Relaxed structures from a DFT study of interstitial Fe at the perfect 60° dislocation in Si (Fd-3m)

They can include metastable forms and reference structures, such as a clean host or a free molecule. Learned potentials proposed many of the starting structures, and made any amorphous part.

The defect in the dipole's cell (FeSi576, net moment 2 μB), relaxed in r2SCAN:
577
Lattice="18.2425 -18.9558 -1.0481 21.6862 18.9558 0.6063 0 0 15.3992" pbc="T T T"
Si 23.835 -0.4 -0.189
Si 25.977 0.444 -0.205
Si 17.628 -2.76 -0.062
Si 19.829 -16.202 0.015
Si 22.112 -15.402 0.025
Si 22.261 -5.925 0.048
Si 15.478 -3.595 0.007
Si 22.107 -3.559 -0.036
Si 24.315 -2.739 -0.017
Si 15.471 -15.428 0.069
Si 15.637 -13.078 0.137
Si 22.275 -13.034 0.072
Si 24.549 -12.271 0.111
Si 17.843 -12.248 0.09
Si 17.891 -9.888 0.107
Si 24.595 -9.876 0.108
Si 20.102 -9.084 0.082
Si 13.5 -6.827 0.147
Si 20.05 -6.721 0.05
Si 26.843 -6.65 0.119
Si 15.642 -5.947 0.088
Si 29.095 -3.305 0.132
Si 11.297 -3.177 0.144
Si 13.541 -9.144 0.178
Si 26.851 -9.076 0.165
Si 29.096 -5.76 0.181
Si 31.532 -2.623 0.334
Si 10.891 -0.929 0.331
Si 11.339 -9.866 0.35
Si 32.237 -0.307 0.411
Si 9.127 -6.141 0.484
Si 38.783 -0.423 0.505
Si 34.508 0.397 0.503
Si 6.912 -6.783 0.606
Si 9.142 -3.855 0.588
Si 34.935 2.732 0.713
Si 4.987 -2.748 0.757
Si 30.784 3.851 0.947
Si 33.028 6.788 0.889
Si 5.431 -0.412 0.969
Si 7.707 0.309 1.039
Si 1.138 0.412 0.971
Si 30.816 6.139 1.005
Si 29.06 0.912 1.14
Si 8.4 2.618 1.133
Si 28.597 9.867 1.144
Si 28.629 3.155 1.346
Si 10.843 3.287 1.341
Si 10.842 5.74 1.295
Si 26.439 6.82 1.338
Si 13.087 9.056 1.312
Si 26.398 9.138 1.309
Si 24.3 13.067 1.349
Si 17.679 5.91 1.431
Si 24.298 5.936 1.395
Si 13.095 6.631 1.358
Si 19.89 6.709 1.43
Si 19.837 9.072 1.399
Si 15.343 9.857 1.372
Si 22.048 9.877 1.376
Si 22.094 12.237 1.394
Si 15.389 12.251 1.367
Si 17.661 13.019 1.41
Si 24.454 15.419 1.417
Si 15.625 2.724 1.494
Si 22.312 2.747 1.541
Si 17.834 3.545 1.514
Si 24.461 3.583 1.474
Si 17.823 15.389 1.455
Si 20.109 16.188 1.472
Si 13.976 -0.458 1.674
Si 20.544 -0.413 1.722
Si 27.195 -0.294 1.745
Si 16.115 0.387 1.661
Si 22.722 0.405 1.728
Si 18.753 -15.399 1.945
Si 18.757 -3.568 1.879
Si 25.545 -3.499 1.939
Si 14.376 -2.807 1.926
Si 20.941 -2.761 1.867
Si 16.514 -16.235 1.971
Si 18.929 -13.038 2.003
Si 21.168 -12.238 1.997
Si 21.22 -9.87 2.006
Si 16.796 -9.096 2.038
Si 23.458 -9.081 2.022
Si 16.738 -6.743 2.013
Si 23.42 -6.701 1.984
Si 18.922 -5.928 1.967
Si 25.655 -5.884 2.02
Si 12.363 -3.904 2.048
Si 27.786 -2.61 1.993
Si 14.578 -12.26 2.07
Si 14.612 -9.923 2.098
Si 27.975 -9.923 2.109
Si 30.229 -6.621 2.13
Si 12.434 -6.186 2.125
Si 32.517 -5.877 2.235
Si 31.181 0.711 2.248
Si 10.235 -9.156 2.313
Si 32.635 -3.487 2.269
Si 34.983 -2.758 2.341
Si 10.228 -6.857 2.371
Si 35.497 -0.426 2.431
Si 8.123 -2.951 2.548
Si 37.766 0.383 2.453
Si 5.864 -5.964 2.555
Si 5.936 -3.637 2.65
Si 33.962 3.614 2.668
Si 10.844 -0.896 2.777
Si 31.763 2.925 2.787
Si 34.058 5.945 2.777
Si 2.183 -0.398 2.897
Si 4.473 0.405 2.937
Si 8.566 -0.669 2.96
Si 4.955 2.741 2.997
Si 29.718 6.828 2.983
Si 29.698 9.132 3.041
Si 7.301 3.463 3.061
Si 7.42 5.855 3.093
Si 27.551 6.05 3.243
Si 9.709 6.597 3.196
Si 11.963 9.9 3.218
Si 25.309 9.936 3.229
Si 12.151 2.623 3.321
Si 14.288 5.874 3.304
Si 16.523 6.688 3.343
Si 23.193 6.727 3.319
Si 16.483 9.068 3.306
Si 23.137 9.082 3.295
Si 18.721 9.858 3.324
Si 18.771 12.227 3.332
Si 25.343 12.262 3.261
Si 21.011 13.029 3.329
Si 25.556 2.795 3.419
Si 14.399 3.492 3.383
Si 21.18 3.558 3.447
Si 27.64 3.725 3.377
Si 21.01 5.916 3.362
Si 21.184 15.391 3.386
Si 23.428 16.219 3.371
Si 12.691 0.305 3.502
Si 18.997 2.746 3.461
Si 17.224 -0.424 3.628
Si 19.388 0.399 3.619
Si 23.928 -0.392 3.676
Si 26.095 0.486 3.673
Si 22.11 -3.555 3.812
Si 17.635 -2.767 3.794
Si 24.325 -2.741 3.834
Si 19.817 -16.197 3.86
Si 15.466 -15.431 3.907
Si 22.101 -15.395 3.871
Si 22.272 -13.03 3.92
Si 17.841 -12.251 3.937
Si 20.101 -9.085 3.93
Si 20.05 -6.72 3.896
Si 15.64 -5.956 3.942
Si 22.263 -5.923 3.895
Si 15.488 -3.602 3.851
Si 11.219 -2.997 3.858
Si 15.631 -13.076 3.975
Si 24.545 -12.268 3.958
Si 17.889 -9.89 3.956
Si 24.593 -9.875 3.955
Si 26.849 -9.078 4.014
Si 26.839 -6.652 3.967
Si 29.089 -5.765 4.027
Si 29.079 -3.315 3.975
Si 13.544 -9.182 4.056
Si 13.512 -6.871 4.051
Si 11.339 -9.905 4.2
Si 31.502 -2.643 4.18
Si 32.06 -0.308 4.193
Si 9.135 -6.094 4.323
Si 34.402 0.409 4.321
Si 6.923 -6.758 4.449
Si 9.134 -3.796 4.414
Si 38.8 -0.43 4.365
Si 5.011 -2.748 4.623
Si 34.925 2.734 4.563
Si 33.018 6.741 4.741
Si 1.128 0.418 4.817
Si 30.803 3.782 4.786
Si 5.53 -0.423 4.859
Si 30.805 6.08 4.868
Si 7.876 0.289 4.976
Si 8.434 2.624 4.994
Si 28.601 9.887 4.991
Si 10.849 5.746 5.149
Si 26.428 6.856 5.135
Si 26.395 9.167 5.131
Si 10.858 3.296 5.2
Si 24.299 5.942 5.241
Si 13.099 6.634 5.209
Si 13.089 9.059 5.162
Si 15.345 9.858 5.22
Si 22.048 9.878 5.228
Si 22.095 12.24 5.247
Si 15.391 12.251 5.215
Si 24.305 13.064 5.211
Si 15.614 2.723 5.341
Si 28.715 2.985 5.325
Si 24.452 3.587 5.334
Si 17.677 5.905 5.282
Si 19.889 6.706 5.284
Si 19.836 9.072 5.252
Si 17.664 13.016 5.259
Si 17.829 15.382 5.308
Si 24.468 15.419 5.282
Si 20.112 16.185 5.322
Si 22.305 2.752 5.387
Si 17.83 3.538 5.364
Si 13.845 -0.503 5.496
Si 16.013 0.375 5.496
Si 22.715 0.409 5.544
Si 20.552 -0.415 5.554
Si 18.761 -3.572 5.732
Si 20.943 -2.762 5.716
Si 27.24 -0.326 5.668
Si 16.503 -16.234 5.817
Si 18.747 -15.403 5.796
Si 21.164 -12.242 5.848
Si 23.415 -6.707 5.835
Si 18.93 -5.93 5.817
Si 12.291 -3.738 5.811
Si 25.538 -3.511 5.792
Si 14.378 -2.812 5.763
Si 18.924 -13.043 5.854
Si 14.594 -12.276 5.925
Si 21.216 -9.874 5.856
Si 16.8 -9.096 5.888
Si 23.455 -9.087 5.872
Si 16.746 -6.741 5.863
Si 12.386 -6.063 5.94
Si 25.65 -5.894 5.872
Si 27.784 -2.644 5.852
Si 14.629 -9.95 5.957
Si 27.975 -9.92 5.958
Si 30.228 -6.618 5.979
Si 10.241 -9.146 6.149
Si 32.517 -5.878 6.082
Si 32.636 -3.488 6.112
Si 10.221 -6.842 6.208
Si 34.981 -2.76 6.186
Si 35.457 -0.423 6.243
Si 31.363 0.647 6.209
Si 37.745 0.385 6.285
Si 5.88 -5.958 6.409
Si 8.183 -2.948 6.421
Si 29.084 0.878 6.387
Si 5.98 -3.627 6.513
Si 34.002 3.618 6.541
Si 31.818 2.924 6.645
Si 34.074 5.946 6.635
Si 2.161 -0.393 6.73
Si 4.433 0.417 6.748
Si 4.95 2.747 6.835
Si 29.713 6.84 6.824
Si 8.767 -0.725 6.917
Si 7.299 3.478 6.9
Si 7.419 5.865 6.937
Si 29.704 9.143 6.883
Si 9.709 6.602 7.044
Si 27.584 3.889 7.144
Si 27.506 6.172 7.063
Si 23.142 9.084 7.146
Si 11.963 9.903 7.067
Si 25.326 9.911 7.088
Si 25.36 12.248 7.116
Si 12.154 2.592 7.18
Si 14.395 3.482 7.236
Si 14.285 5.867 7.156
Si 21.017 5.914 7.214
Si 16.519 6.684 7.193
Si 23.202 6.731 7.17
Si 16.481 9.064 7.154
Si 18.717 9.859 7.175
Si 18.766 12.228 7.186
Si 21.006 13.028 7.181
Si 21.174 15.389 7.239
Si 23.412 16.225 7.215
Si 18.999 2.746 7.311
Si 25.568 2.791 7.258
Si 21.183 3.554 7.301
Si 17.223 -0.42 7.444
Si 12.754 0.278 7.425
Si 23.818 -0.405 7.512
Si 19.4 0.399 7.451
Si 25.957 0.437 7.499
Si 17.628 -2.762 7.637
Si 19.824 -16.202 7.708
Si 22.109 -15.403 7.721
Si 20.048 -6.723 7.749
Si 22.259 -5.927 7.746
Si 15.478 -3.597 7.706
Si 22.104 -3.562 7.663
Si 24.311 -2.742 7.681
Si 15.474 -15.433 7.769
Si 15.635 -13.082 7.836
Si 22.274 -13.034 7.77
Si 24.548 -12.272 7.81
Si 17.841 -12.25 7.789
Si 17.889 -9.891 7.806
Si 24.593 -9.878 7.807
Si 20.1 -9.086 7.781
Si 13.499 -6.832 7.846
Si 26.841 -6.654 7.818
Si 15.641 -5.95 7.786
Si 29.09 -3.312 7.832
Si 11.297 -3.177 7.843
Si 13.541 -9.15 7.877
Si 26.849 -9.079 7.865
Si 29.093 -5.765 7.881
Si 11.342 -9.881 8.045
Si 31.531 -2.652 8.038
Si 10.891 -0.929 8.03
Si 32.222 -0.347 8.12
Si 9.127 -6.14 8.182
Si 38.78 -0.421 8.217
Si 34.493 0.388 8.208
Si 6.912 -6.783 8.304
Si 9.142 -3.855 8.287
Si 34.943 2.717 8.434
Si 4.987 -2.747 8.456
Si 30.801 3.834 8.606
Si 33.03 6.768 8.584
Si 5.431 -0.412 8.668
Si 7.707 0.31 8.738
Si 1.135 0.412 8.675
Si 30.818 6.123 8.714
Si 29.027 0.897 8.827
Si 8.399 2.618 8.832
Si 28.597 9.868 8.842
Si 10.843 3.287 9.04
Si 10.842 5.74 8.994
Si 26.441 6.818 9.04
Si 13.087 9.055 9.01
Si 26.398 9.136 9.009
Si 24.3 13.068 9.049
Si 28.645 3.149 9.051
Si 17.679 5.911 9.13
Si 24.299 5.936 9.096
Si 13.095 6.63 9.057
Si 19.89 6.709 9.13
Si 19.836 9.072 9.099
Si 15.344 9.855 9.068
Si 22.047 9.878 9.076
Si 15.39 12.248 9.063
Si 22.093 12.238 9.094
Si 17.66 13.024 9.113
Si 24.453 15.419 9.117
Si 15.625 2.724 9.194
Si 22.314 2.747 9.242
Si 17.833 3.545 9.213
Si 24.464 3.583 9.176
Si 17.818 15.396 9.169
Si 20.107 16.191 9.177
Si 13.977 -0.458 9.373
Si 20.542 -0.413 9.425
Si 27.171 -0.306 9.448
Si 16.116 0.387 9.361
Si 22.719 0.405 9.432
Si 18.764 -15.395 9.644
Si 18.757 -3.568 9.579
Si 25.538 -3.504 9.637
Si 14.377 -2.807 9.625
Si 20.941 -2.761 9.567
Si 16.53 -16.237 9.664
Si 18.931 -13.035 9.702
Si 21.17 -12.237 9.696
Si 21.22 -9.87 9.705
Si 16.795 -9.097 9.737
Si 23.457 -9.083 9.721
Si 16.738 -6.744 9.712
Si 23.418 -6.703 9.683
Si 18.922 -5.928 9.666
Si 25.651 -5.89 9.719
Si 12.364 -3.905 9.746
Si 27.777 -2.62 9.692
Si 14.573 -12.264 9.769
Si 14.611 -9.926 9.798
Si 27.972 -9.927 9.809
Si 30.225 -6.63 9.83
Si 12.435 -6.187 9.823
Si 32.516 -5.896 9.934
Si 31.134 0.654 9.936
Si 10.236 -9.157 10.005
Si 32.629 -3.514 9.973
Si 10.229 -6.858 10.067
Si 34.968 -2.746 10.054
Si 8.123 -2.95 10.247
Si 35.465 -0.403 10.153
Si 37.747 0.389 10.16
Si 5.864 -5.963 10.253
Si 5.936 -3.637 10.349
Si 33.979 3.604 10.385
Si 10.845 -0.897 10.475
Si 31.743 2.879 10.456
Si 34.054 5.935 10.481
Si 2.184 -0.398 10.597
Si 4.474 0.404 10.636
Si 8.566 -0.669 10.659
Si 4.952 2.741 10.694
Si 29.721 6.832 10.683
Si 29.698 9.134 10.738
Si 7.299 3.462 10.759
Si 7.419 5.853 10.792
Si 27.556 6.047 10.945
Si 9.708 6.594 10.896
Si 11.961 9.895 10.917
Si 25.309 9.936 10.927
Si 12.151 2.623 11.021
Si 14.287 5.874 11.004
Si 16.522 6.689 11.042
Si 23.193 6.728 11.019
Si 16.482 9.068 11.005
Si 23.137 9.082 10.994
Si 18.72 9.859 11.023
Si 18.77 12.227 11.032
Si 25.343 12.262 10.96
Si 21.01 13.029 11.029
Si 25.563 2.798 11.119
Si 14.398 3.492 11.082
Si 21.179 3.558 11.146
Si 27.652 3.722 11.079
Si 21.009 5.916 11.062
Si 21.183 15.391 11.088
Si 23.428 16.22 11.071
Si 12.691 0.305 11.201
Si 18.996 2.747 11.16
Si 17.224 -0.423 11.329
Si 19.388 0.4 11.321
Si 23.931 -0.39 11.381
Si 26.099 0.489 11.381
Si 22.111 -3.553 11.513
Si 17.636 -2.766 11.494
Si 24.326 -2.739 11.534
Si 19.822 -16.198 11.56
Si 15.551 -15.398 11.62
Si 22.104 -15.396 11.571
Si 22.271 -13.031 11.62
Si 17.855 -12.237 11.638
Si 20.107 -9.079 11.629
Si 20.053 -6.715 11.596
Si 15.642 -5.954 11.642
Si 22.266 -5.92 11.595
Si 15.489 -3.6 11.551
Si 11.22 -2.997 11.556
Si 15.644 -13.046 11.678
Si 24.544 -12.271 11.658
Si 17.896 -9.879 11.656
Si 24.589 -9.88 11.655
Si 26.843 -9.086 11.714
Si 13.513 -6.867 11.75
Si 26.83 -6.666 11.667
Si 29.076 -5.788 11.726
Si 29.053 -3.349 11.673
Si 13.546 -9.177 11.755
Si 11.339 -9.894 11.896
Si 31.459 -2.714 11.877
Si 32.019 -0.407 11.86
Si 9.136 -6.095 12.02
Si 34.31 0.392 12.037
Si 6.922 -6.756 12.147
Si 9.134 -3.796 12.112
Si 38.797 -0.428 12.062
Si 5.012 -2.749 12.322
Si 35.039 2.809 12.274
Fe 32.836 2.255 12.414
Si 33.022 6.757 12.435
Si 1.127 0.418 12.516
Si 30.795 3.802 12.463
Si 5.532 -0.424 12.558
Si 30.815 6.094 12.567
Si 7.877 0.288 12.676
Si 8.433 2.624 12.693
Si 28.601 9.892 12.687
Si 10.848 5.745 12.849
Si 26.428 6.857 12.833
Si 26.395 9.168 12.828
Si 10.858 3.295 12.899
Si 24.299 5.943 12.94
Si 13.099 6.632 12.909
Si 13.088 9.057 12.863
Si 15.344 9.856 12.922
Si 22.048 9.878 12.927
Si 15.39 12.247 12.918
Si 22.095 12.239 12.946
Si 24.306 13.064 12.91
Si 15.614 2.724 13.041
Si 28.725 2.989 13.035
Si 24.451 3.588 13.03
Si 17.675 5.907 12.982
Si 19.888 6.706 12.983
Si 19.836 9.071 12.95
Si 17.662 13.016 12.959
Si 17.826 15.382 13.007
Si 24.469 15.419 12.981
Si 20.109 16.186 13.021
Si 22.305 2.753 13.085
Si 17.829 3.539 13.064
Si 13.845 -0.503 13.196
Si 16.012 0.376 13.196
Si 22.719 0.41 13.247
Si 20.555 -0.413 13.255
Si 18.763 -3.569 13.432
Si 20.945 -2.76 13.417
Si 27.277 -0.312 13.368
Si 16.528 -16.239 13.537
Si 18.764 -15.401 13.502
Si 21.168 -12.24 13.549
Si 23.417 -6.704 13.535
Si 18.933 -5.926 13.518
Si 12.291 -3.736 13.51
Si 25.54 -3.507 13.494
Si 14.379 -2.811 13.463
Si 18.928 -13.039 13.555
Si 14.6 -12.258 13.629
Si 21.218 -9.871 13.557
Si 16.806 -9.087 13.589
Si 23.457 -9.085 13.572
Si 16.749 -6.734 13.563
Si 12.387 -6.061 13.64
Si 25.651 -5.891 13.572
Si 27.787 -2.64 13.553
Si 14.634 -9.936 13.658
Si 27.973 -9.922 13.659
Si 30.225 -6.622 13.68
Si 10.241 -9.141 13.848
Si 32.515 -5.88 13.786
Si 32.63 -3.492 13.816
Si 10.22 -6.839 13.907
Si 34.975 -2.758 13.881
Si 35.445 -0.417 13.928
Si 31.415 0.657 13.854
Si 37.737 0.387 13.977
Si 5.881 -5.958 14.109
Si 8.184 -2.95 14.121
Si 29.13 0.897 14.095
Si 5.98 -3.628 14.213
Si 34.014 3.682 14.235
Si 34.074 5.991 14.337
Si 2.163 -0.394 14.427
Si 4.434 0.416 14.447
Si 31.805 3.005 14.384
Si 4.951 2.746 14.536
Si 29.711 6.85 14.517
Si 8.767 -0.726 14.617
Si 7.299 3.478 14.6
Si 7.418 5.864 14.638
Si 29.702 9.151 14.58
Si 9.708 6.601 14.745
Si 27.576 3.894 14.839
Si 27.506 6.176 14.761
Si 23.142 9.085 14.845
Si 11.962 9.9 14.768
Si 25.326 9.911 14.786
Si 25.361 12.248 14.815
Si 12.153 2.592 14.88
Si 14.395 3.482 14.936
Si 14.284 5.867 14.856
Si 21.017 5.915 14.913
Si 16.519 6.684 14.894
Si 23.201 6.731 14.869
Si 16.48 9.064 14.856
Si 18.717 9.857 14.874
Si 18.767 12.225 14.882
Si 21.006 13.027 14.879
Si 21.176 15.388 14.935
Si 23.413 16.224 14.913
Si 18.999 2.747 15.01
Si 25.565 2.794 14.954
Si 21.183 3.554 14.999
Si 17.222 -0.419 15.144
Si 12.753 0.278 15.125
Si 19.399 0.399 15.151
